Relaxed structures from a DFT study of Mn at the coincidence interface of Cu(111) with N-terminated WC-type TaN(0001)

They can include metastable forms and reference structures, such as a clean host or a free molecule. Learned potentials proposed many of the starting structures, and made any amorphous part.

A periodic cell (Cu83MnN36Ta27, net moment 3.3 μB), relaxed in r2SCAN with the first 30 atoms held:
147
Lattice="7.5849 4.3791 0 -7.5849 4.3791 0 0 0 23.9352" pbc="T T T"
Ta 0.839 1.458 19.832
Ta -1.682 2.921 19.832
Ta 3.375 2.921 19.832
Ta -4.218 4.385 19.832
Ta 0.839 4.386 19.832
Ta 5.896 4.386 19.832
Ta -1.69 5.837 19.832
Ta 3.367 5.837 19.832
Ta 0.846 7.3 19.832
N -3.373 2.922 20.979
N 1.684 2.921 20.979
N -0.844 7.301 20.979
N -0.844 1.462 21.097
N -5.901 4.381 21.088
N -0.844 4.381 21.088
N 4.212 4.381 21.088
N -3.372 5.841 21.097
N 1.684 5.841 21.097
Cu 0.449 0.778 22.65
Cu -0.899 2.923 22.65
Cu 4.158 2.923 22.65
Cu -4.611 5.063 22.65
Cu 0.446 5.063 22.65
Cu 5.502 5.063 22.65
Cu -2.079 5.157 22.65
Cu 2.977 5.157 22.65
Cu 1.63 7.302 22.65
Cu -3.373 2.922 22.855
Cu 1.684 2.921 22.855
Cu -0.844 7.301 22.855
Cu -2.108 2.18 0.84
Cu 0.392 2.206 0.839
Cu 2.949 2.179 0.84
Cu -5.907 4.39 0.773
Cu -3.364 4.407 0.837
Cu -0.851 4.39 0.773
Cu 1.694 4.407 0.837
Cu 4.206 4.391 0.774
Cu 6.75 4.406 0.837
Cu -2.136 6.586 0.839
Cu 0.419 6.559 0.841
Cu 2.921 6.586 0.839
Cu -0.855 1.481 2.903
Cu 1.67 1.475 2.882
Cu -4.65 3.676 2.882
Cu -2.114 3.672 2.88
Cu 0.406 3.676 2.88
Cu 2.944 3.671 2.88
Cu 5.462 3.676 2.881
Cu -3.384 5.861 2.902
Cu -0.859 5.853 2.883
Cu 1.673 5.861 2.903
Cu 4.199 5.855 2.882
Cu 0.416 8.051 2.88
Cu 0.407 0.762 4.948
Cu -3.387 2.951 4.949
Cu -0.858 2.954 4.946
Cu 1.671 2.951 4.947
Cu 4.199 2.952 4.948
Cu -4.651 5.142 4.948
Cu 0.406 5.142 4.948
Cu 2.933 5.14 4.947
Cu 5.463 5.142 4.948
Cu -0.856 7.331 4.945
Cu 1.671 7.332 4.95
Cu -2.125 5.14 4.95
Cu -2.121 2.234 7.014
Cu 0.398 2.229 7.01
Cu 2.939 2.23 7.016
Cu -5.915 4.423 6.996
Cu -3.395 4.428 7.019
Cu -0.863 4.424 6.994
Cu 1.664 4.426 7.013
Cu 4.196 4.422 6.993
Cu 6.725 4.428 7.011
Cu -2.126 6.607 7.011
Cu 0.411 6.612 7.015
Cu 2.928 6.604 7.016
Cu -0.876 1.521 9.111
Cu 1.673 1.497 9.061
Cu -4.677 3.696 9.07
Cu -2.129 3.728 9.06
Cu 0.374 3.698 9.055
Cu 2.934 3.718 9.054
Cu 5.449 3.701 9.05
Cu -3.391 5.897 9.13
Cu -0.845 5.878 9.059
Cu 1.664 5.885 9.121
Cu 4.203 5.87 9.061
Cu 0.411 8.104 9.06
Cu -3.39 2.968 10.984
Cu 1.654 2.99 10.975
Cu -0.866 7.354 10.984
Cu 0.369 0.837 11.157
Cu -0.921 2.982 11.181
Cu 4.165 3.028 11.15
Cu 0.427 5.117 11.195
Cu 5.478 5.132 11.192
Cu -2.077 5.214 11.176
Cu 2.945 5.218 11.185
Cu 1.596 7.329 11.174
Mn -4.655 5.162 11.344
N -5.87 4.37 12.743
N -0.847 4.38 12.747
N 4.216 4.377 12.745
N -0.838 1.458 12.753
N -3.376 5.807 12.755
N 1.69 5.844 12.754
N -3.375 2.93 12.864
N 1.696 2.906 12.85
N -0.839 7.293 12.86
Ta 0.842 1.455 14.016
Ta -1.677 2.92 14.009
Ta 3.379 2.919 14.014
Ta 0.842 4.382 14.008
Ta 5.9 4.38 14.007
Ta -1.683 5.834 14.02
Ta 3.369 5.833 14.01
Ta 0.847 7.295 14.018
Ta -4.21 4.372 14.054
N -0.842 1.46 15.5
N -3.368 2.916 15.513
N 1.687 2.917 15.503
N -5.903 4.378 15.509
N -0.841 4.379 15.5
N 4.215 4.379 15.499
N -3.368 5.841 15.51
N 1.686 5.838 15.501
N -0.841 7.297 15.507
Ta 0.843 1.46 16.923
Ta -1.684 2.919 16.923
Ta 3.372 2.92 16.923
Ta -4.213 4.379 16.931
Ta 0.844 4.378 16.921
Ta 5.9 4.379 16.921
Ta -1.684 5.839 16.924
Ta 3.372 5.838 16.923
Ta 0.843 7.298 16.924
N -0.843 1.46 18.343
N -3.371 2.919 18.339
N 1.686 2.92 18.337
N -5.901 4.38 18.344
N -0.843 4.38 18.342
N 4.214 4.38 18.341
N -3.371 5.841 18.345
N 1.685 5.839 18.343
N -0.843 7.3 18.337

A periodic cell (Cu83MnN36Ta27, net moment 4.1 μB), relaxed in r2SCAN with the first 30 atoms held:
147
Lattice="7.5849 4.3791 0 -7.5849 4.3791 0 0 0 23.9352" pbc="T T T"
Ta 0.839 1.458 19.832
Ta -1.682 2.921 19.832
Ta 3.375 2.921 19.832
Ta -4.218 4.385 19.832
Ta 0.839 4.386 19.832
Ta 5.896 4.386 19.832
Ta -1.69 5.837 19.832
Ta 3.367 5.837 19.832
Ta 0.846 7.3 19.832
N -3.373 2.922 20.979
N 1.684 2.921 20.979
N -0.844 7.301 20.979
N -0.844 1.462 21.097
N -5.901 4.381 21.088
N -0.844 4.381 21.088
N 4.212 4.381 21.088
N -3.372 5.841 21.097
N 1.684 5.841 21.097
Cu 0.449 0.778 22.65
Cu -0.899 2.923 22.65
Cu 4.158 2.923 22.65
Cu -4.611 5.063 22.65
Cu 0.446 5.063 22.65
Cu 5.502 5.063 22.65
Cu -2.079 5.157 22.65
Cu 2.977 5.157 22.65
Cu 1.63 7.302 22.65
Cu -3.373 2.922 22.855
Cu 1.684 2.921 22.855
Cu -0.844 7.301 22.855
Cu -2.103 2.169 0.838
Cu 0.398 2.196 0.838
Cu 2.954 2.169 0.837
Cu -5.902 4.38 0.773
Cu -3.357 4.396 0.838
Cu -0.845 4.38 0.773
Cu 1.699 4.396 0.837
Cu 4.212 4.38 0.773
Cu 6.756 4.397 0.838
Cu 0.426 6.548 0.838
Cu -2.13 6.575 0.839
Cu 2.926 6.575 0.839
Cu -0.843 1.463 2.9
Cu 1.682 1.454 2.878
Cu -4.639 3.655 2.881
Cu -2.102 3.651 2.88
Cu 0.417 3.656 2.879
Cu 2.955 3.651 2.877
Cu 5.475 3.656 2.881
Cu -3.374 5.841 2.9
Cu -0.847 5.834 2.881
Cu 1.684 5.84 2.9
Cu 4.21 5.834 2.881
Cu 0.427 8.03 2.88
Cu 0.423 0.731 4.945
Cu -3.369 2.921 4.949
Cu -0.84 2.924 4.946
Cu 1.687 2.921 4.941
Cu 4.216 2.924 4.944
Cu -4.635 5.111 4.946
Cu -2.111 5.113 4.944
Cu 0.421 5.111 4.945
Cu 2.951 5.11 4.946
Cu 5.483 5.115 4.944
Cu 1.688 7.297 4.944
Cu -0.841 7.3 4.95
Cu -2.093 2.196 7.017
Cu 0.423 2.188 7.007
Cu 2.96 2.193 7.006
Cu -5.896 4.371 6.985
Cu -3.375 4.389 7.017
Cu -0.85 4.389 6.985
Cu 1.686 4.387 7.006
Cu 4.228 4.389 6.984
Cu 6.747 4.39 7.015
Cu -2.111 6.569 7.017
Cu 0.432 6.567 7.016
Cu 2.951 6.562 7.018
Cu 1.705 1.43 9.033
Cu 0.391 3.657 9.034
Cu 2.976 3.682 9.032
Cu -0.829 1.47 9.131
Cu -4.653 3.639 9.062
Cu -2.104 3.68 9.061
Cu 5.47 3.654 9.059
Cu -3.376 5.848 9.131
Cu -0.833 5.831 9.059
Cu 1.691 5.832 9.131
Cu 4.242 5.83 9.061
Cu 0.433 8.042 9.058
Cu -3.367 2.923 10.986
Mn 1.69 2.923 11.021
Cu -0.839 7.302 10.984
Cu 0.44 0.751 11.186
Cu -0.902 2.925 11.194
Cu 4.196 2.926 11.186
Cu -4.601 5.056 11.194
Cu 0.435 5.091 11.187
Cu 5.514 5.073 11.189
Cu -2.084 5.159 11.189
Cu 2.989 5.166 11.194
Cu 1.639 7.294 11.189
N -5.894 4.381 12.75
N 4.212 4.391 12.75
N -0.848 1.468 12.757
N -0.849 4.38 12.75
N -3.373 5.837 12.757
N 1.69 5.845 12.757
N -3.372 2.923 12.863
N 1.685 2.923 12.877
N -0.844 7.303 12.862
Ta 0.837 1.453 14.024
Ta -1.679 2.923 14.013
Ta 3.381 2.923 14.023
Ta -4.217 4.387 14.013
Ta 0.837 4.391 14.024
Ta 5.899 4.382 14.014
Ta -1.686 5.841 14.014
Ta 3.367 5.837 14.013
Ta 0.843 7.302 14.014
N -0.843 1.462 15.503
N -3.372 2.922 15.507
N 1.685 2.922 15.511
N -5.901 4.382 15.503
N -0.843 4.382 15.503
N 4.213 4.381 15.503
N -3.372 5.843 15.503
N 1.684 5.841 15.503
N -0.844 7.301 15.51
Ta 0.842 1.462 16.925
Ta -1.687 2.922 16.923
Ta 3.37 2.922 16.925
Ta -4.214 4.381 16.923
Ta 0.842 4.381 16.925
Ta 5.899 4.381 16.923
Ta -1.686 5.842 16.923
Ta 3.37 5.842 16.923
Ta 0.841 7.301 16.923
N -0.844 1.463 18.344
N -3.372 2.922 18.337
N 1.684 2.922 18.339
N -5.9 4.381 18.343
N -0.844 4.381 18.343
N 4.213 4.382 18.343
N -3.372 5.841 18.344
N 1.685 5.841 18.344
N -0.844 7.301 18.337

A periodic cell (Cu83MnN36Ta27, net moment 4.4 μB), relaxed in r2SCAN with the first 30 atoms held:
147
Lattice="7.5849 4.3791 0 -7.5849 4.3791 0 0 0 23.9352" pbc="T T T"
Ta 0.839 1.458 19.832
Ta -1.682 2.921 19.832
Ta 3.375 2.921 19.832
Ta -4.218 4.385 19.832
Ta 0.839 4.386 19.832
Ta 5.896 4.386 19.832
Ta -1.69 5.837 19.832
Ta 3.367 5.837 19.832
Ta 0.846 7.3 19.832
N -3.373 2.922 20.979
N 1.684 2.921 20.979
N -0.844 7.301 20.979
N -0.844 1.462 21.097
N -5.901 4.381 21.088
N -0.844 4.381 21.088
N 4.212 4.381 21.088
N -3.372 5.841 21.097
N 1.684 5.841 21.097
Cu 0.449 0.778 22.65
Cu -0.899 2.923 22.65
Cu 4.158 2.923 22.65
Cu -4.611 5.063 22.65
Cu 0.446 5.063 22.65
Cu 5.502 5.063 22.65
Cu -2.079 5.157 22.65
Cu 2.977 5.157 22.65
Cu 1.63 7.302 22.65
Cu -3.373 2.922 22.855
Cu 1.684 2.921 22.855
Cu -0.844 7.301 22.855
Cu -2.103 2.169 0.836
Cu 0.399 2.196 0.837
Cu 2.954 2.169 0.837
Cu -5.902 4.38 0.771
Cu -3.357 4.397 0.837
Cu -0.844 4.379 0.771
Cu 1.7 4.396 0.837
Cu 4.213 4.38 0.771
Cu 6.756 4.396 0.836
Cu 0.426 6.548 0.837
Cu -2.13 6.575 0.838
Cu 2.926 6.575 0.838
Cu -0.844 1.462 2.895
Cu 1.682 1.456 2.878
Cu -4.642 3.658 2.877
Cu -2.102 3.651 2.877
Cu 0.419 3.656 2.879
Cu 2.959 3.653 2.876
Cu 5.475 3.655 2.879
Cu -3.372 5.841 2.902
Cu -0.847 5.83 2.877
Cu 1.684 5.841 2.902
Cu 4.21 5.835 2.878
Cu 0.427 8.029 2.877
Cu 0.422 0.732 4.938
Cu -3.377 2.927 4.937
Cu -0.84 2.923 4.938
Cu 1.697 2.926 4.937
Cu 4.22 2.924 4.948
Cu -4.637 5.114 4.948
Cu -2.107 5.108 4.948
Cu 0.423 5.108 4.948
Cu 2.954 5.114 4.948
Cu 5.48 5.112 4.938
Cu -0.84 7.29 4.937
Cu 1.685 7.303 4.948
Cu -2.112 2.201 6.99
Cu 0.438 2.197 6.991
Cu 2.968 2.198 7.014
Cu -5.902 4.387 6.998
Cu -3.378 4.391 7.014
Cu -0.839 4.375 6.998
Cu 1.695 4.391 7.013
Cu 4.224 4.387 6.998
Cu 6.743 4.37 6.989
Cu -2.105 6.558 7.015
Cu 0.431 6.563 7.013
Cu 2.943 6.573 7.014
Cu 1.73 1.446 9.065
Mn -0.838 1.463 9.115
Cu -4.648 3.647 9.067
Cu 5.447 3.627 9.065
Cu -2.107 3.695 9.064
Cu 0.419 3.674 9.062
Cu 2.958 3.671 9.067
Cu -3.366 5.842 9.13
Cu -0.823 5.83 9.067
Cu 1.69 5.843 9.129
Cu 4.204 5.825 9.062
Cu 0.448 8.029 9.061
Cu -3.356 2.914 10.988
Cu 1.675 2.918 10.988
Cu -0.837 7.317 10.988
Cu 0.459 0.775 11.216
Cu -0.892 2.931 11.217
Cu 4.153 2.917 11.196
Cu -4.594 5.059 11.196
Cu 0.453 5.076 11.195
Cu 5.501 5.062 11.216
Cu -2.075 5.171 11.196
Cu 2.972 5.154 11.195
Cu 1.644 7.297 11.196
N -0.844 1.464 12.763
N -5.896 4.383 12.756
N -0.844 4.387 12.756
N 4.212 4.381 12.756
N -3.372 5.843 12.762
N 1.685 5.843 12.759
N -3.372 2.924 12.867
N 1.685 2.923 12.867
N -0.844 7.302 12.867
Ta 0.841 1.458 14.019
Ta -1.681 2.924 14.019
Ta 3.375 2.922 14.017
Ta -4.215 4.386 14.017
Ta 0.84 4.385 14.015
Ta 5.896 4.385 14.019
Ta -1.689 5.838 14.017
Ta 3.369 5.837 14.015
Ta 0.847 7.303 14.015
N -0.843 1.462 15.507
N -3.371 2.922 15.51
N 1.685 2.922 15.511
N -5.9 4.381 15.505
N -0.843 4.382 15.505
N 4.213 4.382 15.505
N -3.372 5.841 15.506
N 1.685 5.842 15.504
N -0.843 7.301 15.51
Ta 0.842 1.462 16.925
Ta -1.687 2.922 16.925
Ta 3.37 2.922 16.924
Ta -4.214 4.381 16.924
Ta 0.842 4.381 16.924
Ta 5.899 4.381 16.925
Ta -1.686 5.842 16.924
Ta 3.37 5.842 16.924
Ta 0.842 7.301 16.924
N -0.844 1.462 18.345
N -3.372 2.922 18.338
N 1.685 2.922 18.338
N -5.901 4.381 18.343
N -0.844 4.382 18.343
N 4.213 4.382 18.343
N -3.372 5.841 18.344
N 1.684 5.841 18.344
N -0.844 7.301 18.338

A periodic cell (Cu83MnN36Ta27, net moment 4.4 μB), relaxed in r2SCAN with the first 30 atoms held:
147
Lattice="7.5849 4.3791 0 -7.5849 4.3791 0 0 0 23.9352" pbc="T T T"
Ta 0.839 1.458 19.832
Ta -1.682 2.921 19.832
Ta 3.375 2.921 19.832
Ta -4.218 4.385 19.832
Ta 0.839 4.386 19.832
Ta 5.896 4.386 19.832
Ta -1.69 5.837 19.832
Ta 3.367 5.837 19.832
Ta 0.846 7.3 19.832
N -3.373 2.922 20.979
N 1.684 2.921 20.979
N -0.844 7.301 20.979
N -0.844 1.462 21.097
N -5.901 4.381 21.088
N -0.844 4.381 21.088
N 4.212 4.381 21.088
N -3.372 5.841 21.097
N 1.684 5.841 21.097
Cu 0.449 0.778 22.65
Cu -0.899 2.923 22.65
Cu 4.158 2.923 22.65
Cu -4.611 5.063 22.65
Cu 0.446 5.063 22.65
Cu 5.502 5.063 22.65
Cu -2.079 5.157 22.65
Cu 2.977 5.157 22.65
Cu 1.63 7.302 22.65
Cu -3.373 2.922 22.855
Cu 1.684 2.921 22.855
Cu -0.844 7.301 22.855
Cu -2.102 2.17 0.836
Cu 0.397 2.196 0.837
Cu 2.953 2.171 0.836
Cu -5.902 4.381 0.772
Cu -3.358 4.398 0.837
Cu -0.846 4.381 0.772
Cu 1.699 4.398 0.836
Cu 4.212 4.381 0.773
Cu 6.755 4.397 0.838
Cu 0.426 6.548 0.836
Cu -2.131 6.576 0.838
Cu 2.926 6.577 0.839
Cu -0.845 1.462 2.9
Cu 1.679 1.455 2.878
Cu -4.64 3.658 2.882
Cu -2.104 3.654 2.877
Cu 0.416 3.658 2.874
Cu 2.954 3.654 2.877
Cu 5.473 3.658 2.882
Cu -3.378 5.845 2.898
Cu -0.849 5.836 2.878
Cu 1.684 5.843 2.9
Cu 4.213 5.838 2.878
Cu 0.426 8.027 2.877
Cu 0.42 0.724 4.937
Cu -3.368 2.926 4.949
Cu -0.843 2.926 4.938
Cu 1.685 2.924 4.937
Cu 4.21 2.928 4.949
Cu -4.64 5.117 4.948
Cu -2.118 5.119 4.935
Cu 0.42 5.115 4.938
Cu 2.957 5.119 4.938
Cu 5.48 5.116 4.95
Cu -0.843 7.299 4.949
Cu 1.687 7.301 4.95
Cu -2.091 2.2 7.019
Cu 0.419 2.172 6.989
Cu 2.949 2.202 7.02
Cu -5.9 4.38 6.996
Cu -3.382 4.398 7.012
Cu -0.861 4.397 6.97
Cu 1.699 4.4 6.99
Cu 4.22 4.391 6.997
Cu 6.741 4.382 7.014
Cu -2.119 6.574 7.013
Cu 0.431 6.567 7.019
Cu 2.955 6.574 7.017
Cu -0.854 1.443 9.132
Cu 1.711 1.434 9.069
Cu -4.656 3.652 9.066
Cu -2.13 3.678 9.061
Mn 0.399 3.656 9.056
Cu 2.978 3.68 9.071
Cu 5.459 3.651 9.065
Cu -3.371 5.847 9.13
Cu 4.23 5.831 9.066
Cu -0.842 5.857 9.059
Cu 1.7 5.867 9.136
Cu 0.429 8.057 9.066
Cu -3.375 2.916 10.991
Cu 1.719 2.909 11.005
Cu -0.836 7.308 10.991
Cu 0.452 0.789 11.194
Cu -0.903 2.915 11.206
Cu 4.181 2.913 11.197
Cu -4.593 5.061 11.197
Cu 0.456 5.071 11.217
Cu 5.505 5.062 11.197
Cu -2.068 5.153 11.187
Cu 2.974 5.152 11.196
Cu 1.637 7.307 11.199
N -0.843 1.463 12.761
N -5.9 4.385 12.752
N -0.84 4.382 12.754
N 4.214 4.383 12.751
N -3.371 5.841 12.756
N 1.686 5.843 12.765
N -3.369 2.923 12.867
N 1.684 2.924 12.876
N -0.843 7.302 12.868
Ta 0.84 1.457 14.017
Ta -1.68 2.922 14.017
Ta 3.377 2.922 14.015
Ta -4.215 4.384 14.014
Ta 0.841 4.386 14.023
Ta 5.898 4.385 14.015
Ta -1.687 5.837 14.015
Ta 3.369 5.837 14.016
Ta 0.849 7.301 14.016
N -0.843 1.461 15.506
N -3.371 2.922 15.51
N 1.686 2.922 15.512
N -5.899 4.381 15.504
N -0.843 4.382 15.505
N 4.214 4.381 15.504
N -3.371 5.841 15.503
N 1.686 5.842 15.507
N -0.843 7.301 15.51
Ta 0.843 1.462 16.924
Ta -1.686 2.922 16.924
Ta 3.37 2.921 16.924
Ta -4.214 4.381 16.923
Ta 0.843 4.381 16.926
Ta 5.899 4.381 16.924
Ta -1.686 5.841 16.924
Ta 3.371 5.841 16.924
Ta 0.842 7.301 16.924
N -0.843 1.462 18.344
N -3.372 2.922 18.338
N 1.685 2.922 18.338
N -5.9 4.381 18.343
N -0.844 4.382 18.343
N 4.213 4.381 18.343
N -3.372 5.841 18.344
N 1.685 5.841 18.344
N -0.844 7.301 18.338

A slab (Cu84MnN36Ta27, net moment 0.2 μB), relaxed in r2SCAN with the first 30 atoms held:
148
Lattice="7.5849 4.3791 0 -7.5849 4.3791 0 0 0 35.15" pbc="T T F"
Ta 0.838 1.462 13.418
Ta -1.683 2.925 13.418
Ta 3.374 2.925 13.418
Ta -4.218 4.389 13.418
Ta 0.839 4.39 13.418
Ta 5.895 4.39 13.418
Ta -1.69 5.841 13.418
Ta 3.366 5.841 13.418
Ta 0.846 7.304 13.418
N -3.373 2.926 14.565
N 1.684 2.925 14.565
N -0.845 7.305 14.565
N -0.845 1.466 14.683
N -5.901 4.385 14.675
N -0.845 4.385 14.675
N 4.212 4.385 14.675
N -3.373 5.845 14.683
N 1.684 5.845 14.683
Cu 0.448 0.782 16.236
Cu -0.899 2.927 16.236
Cu 4.157 2.927 16.236
Cu -4.612 5.067 16.236
Cu 0.445 5.067 16.236
Cu 5.502 5.067 16.236
Cu -2.08 5.161 16.236
Cu 2.977 5.161 16.236
Cu 1.629 7.306 16.236
Cu -3.373 2.926 16.441
Cu 1.684 2.925 16.441
Cu -0.845 7.305 16.441
Mn -0.002 0.005 5.391
N -0.821 1.424 6.412
N -5.949 4.385 6.412
N -0.821 7.345 6.412
N -3.381 2.91 6.463
N 1.684 2.925 6.487
N -0.827 4.385 6.463
N 4.213 4.385 6.487
N 1.684 5.844 6.487
N -3.382 5.86 6.462
Ta -1.693 2.935 7.544
Ta 3.377 2.912 7.508
Ta -4.205 4.385 7.544
Ta 0.826 4.385 7.509
Ta -1.693 5.835 7.544
Ta 3.377 5.858 7.509
Ta 0.855 1.491 7.613
Ta 5.869 4.385 7.614
Ta 0.856 7.279 7.614
N -0.846 1.467 9.089
N -3.369 2.933 9.1
N 1.681 2.922 9.113
N -5.9 4.385 9.089
N -0.853 4.385 9.1
N 4.216 4.385 9.113
N -3.369 5.838 9.1
N 1.681 5.849 9.113
N -0.846 7.303 9.09
Ta 0.841 1.467 10.516
Ta -1.689 2.927 10.504
Ta 3.369 2.925 10.505
Ta -4.214 4.385 10.504
Ta 0.84 4.385 10.505
Ta 5.896 4.385 10.516
Ta -1.688 5.844 10.504
Ta 3.37 5.846 10.505
Ta 0.841 7.304 10.516
N -0.846 1.467 11.933
N -3.373 2.925 11.921
N 1.685 2.928 11.924
N -5.9 4.385 11.932
N -0.844 4.385 11.927
N 4.209 4.385 11.929
N -3.373 5.846 11.928
N 1.685 5.843 11.93
N -0.845 7.304 11.927
Cu -5.899 4.386 18.298
Cu -0.843 4.386 18.298
Cu 4.214 4.386 18.298
Cu -2.1 2.176 18.365
Cu 0.401 2.201 18.366
Cu 2.956 2.176 18.366
Cu -3.355 4.402 18.365
Cu 1.701 4.402 18.365
Cu 6.758 4.402 18.365
Cu -2.128 6.58 18.366
Cu 0.428 6.555 18.365
Cu 2.929 6.58 18.366
Cu -0.84 1.468 20.435
Cu 1.686 1.46 20.412
Cu -4.636 3.663 20.411
Cu -2.096 3.659 20.411
Cu 0.421 3.663 20.411
Cu 2.96 3.659 20.411
Cu 5.477 3.663 20.411
Cu -3.368 5.847 20.435
Cu -0.843 5.839 20.411
Cu 1.688 5.847 20.435
Cu 4.214 5.839 20.411
Cu 0.432 8.038 20.411
Cu 0.429 0.739 22.486
Cu -3.363 2.929 22.474
Cu -0.835 2.931 22.486
Cu 1.693 2.929 22.474
Cu 4.221 2.931 22.486
Cu -4.63 5.118 22.487
Cu -2.099 5.118 22.486
Cu 0.427 5.118 22.486
Cu 2.958 5.118 22.486
Cu 5.483 5.118 22.487
Cu -0.835 7.308 22.474
Cu 1.693 7.311 22.486
Cu -2.098 2.201 24.548
Cu 0.432 2.202 24.549
Cu 2.959 2.201 24.548
Cu -3.361 4.389 24.549
Cu 1.695 4.389 24.549
Cu 6.752 4.389 24.549
Cu -2.096 6.581 24.548
Cu 0.431 6.58 24.548
Cu 2.961 6.581 24.548
Cu -5.89 4.39 24.551
Cu -0.833 4.39 24.551
Cu 4.223 4.39 24.551
Cu -0.829 1.473 26.608
Cu 1.699 1.473 26.609
Cu -4.621 3.662 26.609
Cu -2.093 3.662 26.609
Cu 0.435 3.663 26.609
Cu 2.963 3.662 26.609
Cu 5.492 3.662 26.609
Cu -3.357 5.852 26.608
Cu -0.829 5.852 26.609
Cu 1.699 5.852 26.608
Cu 4.227 5.852 26.609
Cu 0.435 8.041 26.609
Cu 0.435 0.743 28.65
Cu -3.357 2.932 28.65
Cu -0.829 2.933 28.651
Cu 1.699 2.932 28.65
Cu 4.227 2.933 28.651
Cu -4.622 5.122 28.65
Cu -2.093 5.122 28.65
Cu 0.435 5.122 28.65
Cu 2.963 5.122 28.65
Cu 5.491 5.122 28.65
Cu -0.829 7.312 28.65
Cu 1.699 7.312 28.651

A slab (Cu83MnN36Ta27, net moment 4.4 μB), relaxed in r2SCAN with the first 30 atoms held:
147
Lattice="7.5849 4.3791 0 -7.5849 4.3791 0 0 0 35.15" pbc="T T F"
Ta 0.838 1.462 13.418
Ta -1.683 2.925 13.418
Ta 3.374 2.925 13.418
Ta -4.218 4.389 13.418
Ta 0.839 4.39 13.418
Ta 5.895 4.39 13.418
Ta -1.69 5.841 13.418
Ta 3.366 5.841 13.418
Ta 0.846 7.304 13.418
N -3.373 2.926 14.565
N 1.684 2.925 14.565
N -0.845 7.305 14.565
N -0.845 1.466 14.683
N -5.901 4.385 14.675
N -0.845 4.385 14.675
N 4.212 4.385 14.675
N -3.373 5.845 14.683
N 1.684 5.845 14.683
Cu 0.448 0.782 16.236
Cu -0.899 2.927 16.236
Cu 4.157 2.927 16.236
Cu -4.612 5.067 16.236
Cu 0.445 5.067 16.236
Cu 5.502 5.067 16.236
Cu -2.08 5.161 16.236
Cu 2.977 5.161 16.236
Cu 1.629 7.306 16.236
Cu -3.373 2.926 16.441
Cu 1.684 2.925 16.441
Cu -0.845 7.305 16.441
N -0.844 1.464 6.495
N -3.372 2.923 6.496
N 1.685 2.924 6.496
N -5.9 4.383 6.495
N -0.844 4.383 6.495
N 4.213 4.383 6.495
N -3.372 5.843 6.495
N 1.684 5.843 6.495
N -0.844 7.303 6.496
Ta 0.84 1.466 7.539
Ta -1.688 2.926 7.539
Ta 3.368 2.926 7.539
Ta -4.216 4.386 7.539
Ta 0.84 4.386 7.539
Ta 5.897 4.386 7.539
Ta -1.688 5.846 7.539
Ta 3.368 5.846 7.539
Ta 0.84 7.305 7.539
N -0.845 1.466 9.103
N -3.373 2.926 9.104
N 1.683 2.926 9.104
N -5.902 4.386 9.103
N -0.845 4.385 9.103
N 4.211 4.385 9.103
N -3.373 5.845 9.103
N 1.683 5.845 9.103
N -0.845 7.305 9.104
Ta 0.841 1.466 10.509
Ta -1.688 2.925 10.509
Ta 3.369 2.925 10.509
Ta -4.216 4.385 10.509
Ta 0.841 4.385 10.509
Ta 5.897 4.385 10.509
Ta -1.687 5.845 10.509
Ta 3.369 5.845 10.509
Ta 0.84 7.305 10.509
N -0.845 1.466 11.931
N -3.373 2.925 11.925
N 1.684 2.925 11.925
N -5.901 4.385 11.931
N -0.845 4.385 11.93
N 4.212 4.385 11.931
N -3.373 5.845 11.931
N 1.683 5.845 11.931
N -0.845 7.305 11.925
Cu -5.901 4.384 18.298
Cu -0.845 4.384 18.298
Cu 4.212 4.384 18.298
Cu -2.102 2.174 18.365
Cu 0.399 2.199 18.365
Cu 2.954 2.175 18.365
Cu -3.358 4.4 18.366
Cu 1.699 4.4 18.365
Cu 6.756 4.4 18.366
Cu -2.13 6.578 18.366
Cu 0.426 6.553 18.365
Cu 2.927 6.578 18.366
Cu -0.845 1.464 20.435
Cu 1.681 1.456 20.411
Cu -4.641 3.659 20.412
Cu -2.101 3.655 20.411
Cu 0.416 3.659 20.409
Cu 2.955 3.655 20.411
Cu 5.472 3.659 20.412
Cu -3.376 5.845 20.434
Cu -0.848 5.835 20.411
Cu 1.684 5.843 20.435
Cu 4.212 5.837 20.41
Cu 0.427 8.031 20.409
Cu 0.423 0.727 22.481
Cu -3.368 2.926 22.476
Cu -0.842 2.926 22.484
Cu 1.686 2.924 22.472
Cu 4.212 2.928 22.489
Cu -4.639 5.114 22.489
Cu -2.111 5.116 22.481
Cu 0.42 5.112 22.484
Cu 2.957 5.116 22.481
Cu 5.48 5.114 22.489
Cu -0.842 7.3 22.476
Cu 1.687 7.302 22.489
Cu 0.422 2.182 24.54
Cu -3.376 4.386 24.55
Cu -0.854 4.388 24.542
Cu 1.696 4.388 24.54
Cu 6.743 4.375 24.55
Cu -2.112 6.574 24.549
Cu -2.102 2.196 24.557
Cu 2.943 2.196 24.556
Cu -5.901 4.376 24.552
Cu 4.219 4.387 24.552
Cu 0.421 6.566 24.556
Cu 2.957 6.575 24.55
Cu -0.856 1.443 26.621
Cu 1.703 1.444 26.622
Cu -2.13 3.65 26.622
Cu -4.633 3.654 26.614
Cu 2.978 3.651 26.623
Cu 5.481 3.653 26.614
Cu -3.366 5.842 26.616
Cu 4.214 5.841 26.618
Cu -0.85 5.865 26.622
Cu 1.699 5.866 26.621
Cu 0.424 8.035 26.617
Mn 0.424 3.653 26.665
Cu 0.423 0.742 28.661
Cu -3.379 2.915 28.666
Cu -0.856 2.914 28.725
Cu 1.703 2.913 28.725
Cu 4.226 2.915 28.666
Cu -4.622 5.107 28.665
Cu -2.097 5.108 28.661
Cu 0.423 5.129 28.725
Cu 2.944 5.108 28.662
Cu 5.468 5.106 28.666
Cu -0.839 7.314 28.665
Cu 1.686 7.314 28.665
